Relaxed structures from a DFT study of AlHBr adsorbed on Al/Sc-terminated Al3Sc(111)

They can include metastable forms and reference structures, such as a clean host or a free molecule. Learned potentials proposed many of the starting structures, and made any amorphous part.

A slab (Al49BrHSc16), relaxed in rev-vdW-DF2 with the first 32 atoms held:
67
Lattice="11.5808 0 0 -5.7904 10.0292 0 0 0 25" pbc="T T F"
Sc 0 0 6
Al 2.895 0 6
Sc 5.79 0 6
Al 8.686 0 6
Al -1.448 2.507 6
Al 1.448 2.507 6
Al 4.343 2.507 6
Al 7.238 2.507 6
Sc -2.895 5.015 6
Al 0 5.015 6
Sc 2.895 5.015 6
Al 5.79 5.015 6
Al -4.343 7.522 6
Al -1.448 7.522 6
Al 1.448 7.522 6
Al 4.343 7.522 6
Al 1.448 0.836 8.364
Al 4.343 0.836 8.364
Al 7.238 0.836 8.364
Al 10.133 0.836 8.364
Sc 0 3.343 8.364
Al 2.895 3.343 8.364
Sc 5.79 3.343 8.364
Al 8.686 3.343 8.364
Al -1.448 5.85 8.364
Al 1.448 5.85 8.364
Al 4.343 5.85 8.364
Al 7.238 5.85 8.364
Sc -2.895 8.358 8.364
Al 0 8.358 8.364
Sc 2.895 8.358 8.364
Al 5.79 8.358 8.364
Sc 2.892 1.674 10.719
Sc 8.68 1.675 10.72
Sc -0.006 6.689 10.72
Sc 5.787 6.688 10.72
Al -0.004 1.705 10.766
Al 5.786 1.698 10.769
Al -1.426 4.166 10.769
Al 1.417 4.165 10.766
Al 4.368 4.162 10.764
Al 7.208 4.168 10.769
Al -2.901 6.718 10.769
Al 2.901 6.709 10.756
Al -4.315 9.181 10.764
Al -1.472 9.184 10.769
Al 1.483 9.173 10.793
Al 4.326 9.177 10.756
Sc 0.006 0.001 13.055
Sc 2.897 5.01 13.055
Sc 8.678 5.019 13.061
Sc 0.008 10.025 13.102
Al 8.738 0.064 13.211
Al -1.422 2.53 13.24
Al 4.359 2.536 13.233
Al 7.212 2.548 13.22
Al -0.007 4.982 13.241
Al 5.779 4.995 13.248
Al 1.418 7.445 13.211
Al -4.331 7.542 13.248
Al -1.495 7.524 13.22
Al 4.312 7.54 13.225
Al -2.911 10.001 13.233
Al 1.436 2.514 13.26
H 5.748 0.027 15.145
Al 1.408 9.216 15.237
Br 2.212 8.758 17.308

A slab (Al49BrHSc16), relaxed in rev-vdW-DF2 with the first 32 atoms held:
67
Lattice="11.5808 0 0 -5.7904 10.0292 0 0 0 25" pbc="T T F"
Sc 0 0 6
Al 2.895 0 6
Sc 5.79 0 6
Al 8.686 0 6
Al -1.448 2.507 6
Al 1.448 2.507 6
Al 4.343 2.507 6
Al 7.238 2.507 6
Sc -2.895 5.015 6
Al 0 5.015 6
Sc 2.895 5.015 6
Al 5.79 5.015 6
Al -4.343 7.522 6
Al -1.448 7.522 6
Al 1.448 7.522 6
Al 4.343 7.522 6
Al 1.448 0.836 8.364
Al 4.343 0.836 8.364
Al 7.238 0.836 8.364
Al 10.133 0.836 8.364
Sc 0 3.343 8.364
Al 2.895 3.343 8.364
Sc 5.79 3.343 8.364
Al 8.686 3.343 8.364
Al -1.448 5.85 8.364
Al 1.448 5.85 8.364
Al 4.343 5.85 8.364
Al 7.238 5.85 8.364
Sc -2.895 8.358 8.364
Al 0 8.358 8.364
Sc 2.895 8.358 8.364
Al 5.79 8.358 8.364
Sc 2.895 1.674 10.721
Sc 8.679 1.675 10.721
Sc -0.003 6.69 10.72
Sc 5.785 6.687 10.72
Al -0.013 1.694 10.758
Al 5.788 1.703 10.768
Al -1.442 4.166 10.755
Al 1.402 4.157 10.792
Al 4.355 4.172 10.762
Al 7.195 4.162 10.774
Al -2.898 6.72 10.768
Al 2.891 6.714 10.766
Al -4.322 9.182 10.764
Al -1.48 9.178 10.772
Al 1.464 9.185 10.761
Al 4.305 9.175 10.771
Sc 5.789 0.004 13.06
Sc 2.885 5.013 13.096
Sc 8.675 5.016 13.062
Sc 5.782 10.024 13.058
Al 1.474 2.423 13.223
Al -1.415 2.536 13.216
Al 4.394 2.519 13.206
Al 5.794 4.983 13.232
Al -0.063 5.078 13.206
Al -1.477 7.539 13.246
Al 4.326 7.545 13.245
Al 1.473 7.567 13.203
Al -2.903 9.991 13.235
Al 2.888 10.01 13.248
Al 7.226 2.514 13.266
Al -4.333 7.536 13.254
H 2.946 5.047 15.139
Al 1.486 4.223 15.237
Br 0.681 3.766 17.307

A slab (Al49BrHSc16), relaxed in rev-vdW-DF2 with the first 32 atoms held:
67
Lattice="11.5808 0 0 -5.7904 10.0292 0 0 0 25" pbc="T T F"
Sc 0 0 6
Al 2.895 0 6
Sc 5.79 0 6
Al 8.686 0 6
Al -1.448 2.507 6
Al 1.448 2.507 6
Al 4.343 2.507 6
Al 7.238 2.507 6
Sc -2.895 5.015 6
Al 0 5.015 6
Sc 2.895 5.015 6
Al 5.79 5.015 6
Al -4.343 7.522 6
Al -1.448 7.522 6
Al 1.448 7.522 6
Al 4.343 7.522 6
Al 1.448 0.836 8.364
Al 4.343 0.836 8.364
Al 7.238 0.836 8.364
Al 10.133 0.836 8.364
Sc 0 3.343 8.364
Al 2.895 3.343 8.364
Sc 5.79 3.343 8.364
Al 8.686 3.343 8.364
Al -1.448 5.85 8.364
Al 1.448 5.85 8.364
Al 4.343 5.85 8.364
Al 7.238 5.85 8.364
Sc -2.895 8.358 8.364
Al 0 8.358 8.364
Sc 2.895 8.358 8.364
Al 5.79 8.358 8.364
Sc 2.891 1.673 10.711
Sc 8.678 1.677 10.714
Sc -0.01 6.686 10.717
Sc 5.791 6.684 10.715
Al -0.001 1.681 10.784
Al 5.784 1.705 10.763
Al -1.427 4.166 10.761
Al 1.408 4.157 10.769
Al 4.361 4.164 10.757
Al 7.204 4.161 10.768
Al -2.898 6.722 10.767
Al 2.88 6.711 10.76
Al -4.344 9.197 10.78
Al -1.492 9.176 10.773
Al 1.456 9.175 10.76
Al 4.311 9.178 10.812
Sc 5.784 0.002 13.067
Sc -2.893 5.02 13.057
Sc 2.892 5.01 13.06
Al 8.622 0.101 13.167
Al 1.436 2.548 13.203
Al 7.201 2.534 13.237
Al -1.425 2.575 13.171
Al 5.785 4.961 13.222
Al 4.407 7.412 13.18
Al -4.273 7.521 13.172
Al 1.474 7.545 13.205
Al -2.874 9.998 13.197
Sc 5.769 10.021 13.241
Al 4.349 2.52 13.252
Al -0.002 5 13.251
Al -1.455 7.53 13.265
Al 3.883 8.938 15.263
Br 0.118 0.071 16.012
H 3.067 8.464 16.537

A slab (Al49BrHSc16), relaxed in rev-vdW-DF2 with the first 32 atoms held:
67
Lattice="11.5808 0 0 -5.7904 10.0292 0 0 0 25" pbc="T T F"
Sc 0 0 6
Al 2.895 0 6
Sc 5.79 0 6
Al 8.686 0 6
Al -1.448 2.507 6
Al 1.448 2.507 6
Al 4.343 2.507 6
Al 7.238 2.507 6
Sc -2.895 5.015 6
Al 0 5.015 6
Sc 2.895 5.015 6
Al 5.79 5.015 6
Al -4.343 7.522 6
Al -1.448 7.522 6
Al 1.448 7.522 6
Al 4.343 7.522 6
Al 1.448 0.836 8.364
Al 4.343 0.836 8.364
Al 7.238 0.836 8.364
Al 10.133 0.836 8.364
Sc 0 3.343 8.364
Al 2.895 3.343 8.364
Sc 5.79 3.343 8.364
Al 8.686 3.343 8.364
Al -1.448 5.85 8.364
Al 1.448 5.85 8.364
Al 4.343 5.85 8.364
Al 7.238 5.85 8.364
Sc -2.895 8.358 8.364
Al 0 8.358 8.364
Sc 2.895 8.358 8.364
Al 5.79 8.358 8.364
Sc 2.894 1.676 10.719
Sc 8.677 1.671 10.721
Al 1.436 4.161 10.747
Sc -0.009 6.683 10.726
Sc 5.783 6.686 10.719
Al -1.474 9.196 10.749
Al -0.004 1.705 10.77
Al 5.788 1.708 10.772
Al -1.424 4.161 10.78
Al 4.366 4.168 10.765
Al 7.218 4.171 10.766
Al -2.901 6.726 10.783
Al 2.888 6.717 10.769
Al -4.327 9.184 10.762
Al 1.463 9.177 10.767
Al 4.306 9.175 10.77
Sc 5.784 0.004 13.06
Sc 11.573 -0.001 13.058
Sc -2.895 5.016 13.103
Sc 2.893 5.011 13.061
Al -1.435 2.492 13.236
Al 1.436 2.502 13.241
Al 4.358 2.525 13.247
Al 7.208 2.506 13.241
Al 0.04 4.946 13.189
Al 5.768 4.981 13.222
Al 1.441 7.524 13.227
Al -4.357 7.553 13.228
Al -1.481 7.594 13.202
Al -2.912 10.013 13.229
Al 4.315 7.531 13.264
Al 2.88 9.997 13.26
H 8.627 4.976 15.147
Al -1.498 5.804 15.255
Br -0.721 6.239 17.341

A slab (Al49BrHSc16), relaxed in rev-vdW-DF2 with the first 32 atoms held:
67
Lattice="11.5808 0 0 -5.7904 10.0292 0 0 0 25" pbc="T T F"
Sc 0 0 6
Al 2.895 0 6
Sc 5.79 0 6
Al 8.686 0 6
Al -1.448 2.507 6
Al 1.448 2.507 6
Al 4.343 2.507 6
Al 7.238 2.507 6
Sc -2.895 5.015 6
Al 0 5.015 6
Sc 2.895 5.015 6
Al 5.79 5.015 6
Al -4.343 7.522 6
Al -1.448 7.522 6
Al 1.448 7.522 6
Al 4.343 7.522 6
Al 1.448 0.836 8.364
Al 4.343 0.836 8.364
Al 7.238 0.836 8.364
Al 10.133 0.836 8.364
Sc 0 3.343 8.364
Al 2.895 3.343 8.364
Sc 5.79 3.343 8.364
Al 8.686 3.343 8.364
Al -1.448 5.85 8.364
Al 1.448 5.85 8.364
Al 4.343 5.85 8.364
Al 7.238 5.85 8.364
Sc -2.895 8.358 8.364
Al 0 8.358 8.364
Sc 2.895 8.358 8.364
Al 5.79 8.358 8.364
Sc 2.893 1.673 10.716
Sc 8.691 1.671 10.706
Sc 0.003 6.682 10.706
Sc 5.783 6.69 10.705
Al 0 1.702 10.77
Al 5.792 1.688 10.804
Al -1.417 4.161 10.759
Al 1.421 4.164 10.77
Al 4.363 4.183 10.751
Al 7.207 4.163 10.766
Al -2.897 6.721 10.766
Al 2.89 6.725 10.775
Al -4.336 9.174 10.751
Al -1.461 9.184 10.804
Al 1.443 9.196 10.8
Al 4.307 9.179 10.775
Sc -2.885 5.008 13.048
Sc 2.9 5.014 13.07
Sc -5.787 10.025 13.07
Al 1.444 2.51 13.212
Al 4.409 2.599 13.151
Al 7.27 2.555 13.194
Al 5.802 5.013 13.23
Al -4.335 7.512 13.23
Al -1.473 7.47 13.194
Al 1.495 7.519 13.198
Al -2.941 9.926 13.151
Al 2.922 9.989 13.198
Sc 5.775 0.009 13.271
Al -1.419 2.522 13.252
Al 0.001 4.982 13.252
Al 4.336 7.526 13.269
Al 3.877 1.106 15.28
Br 0.108 9.966 16.031
H 3.06 1.57 16.561
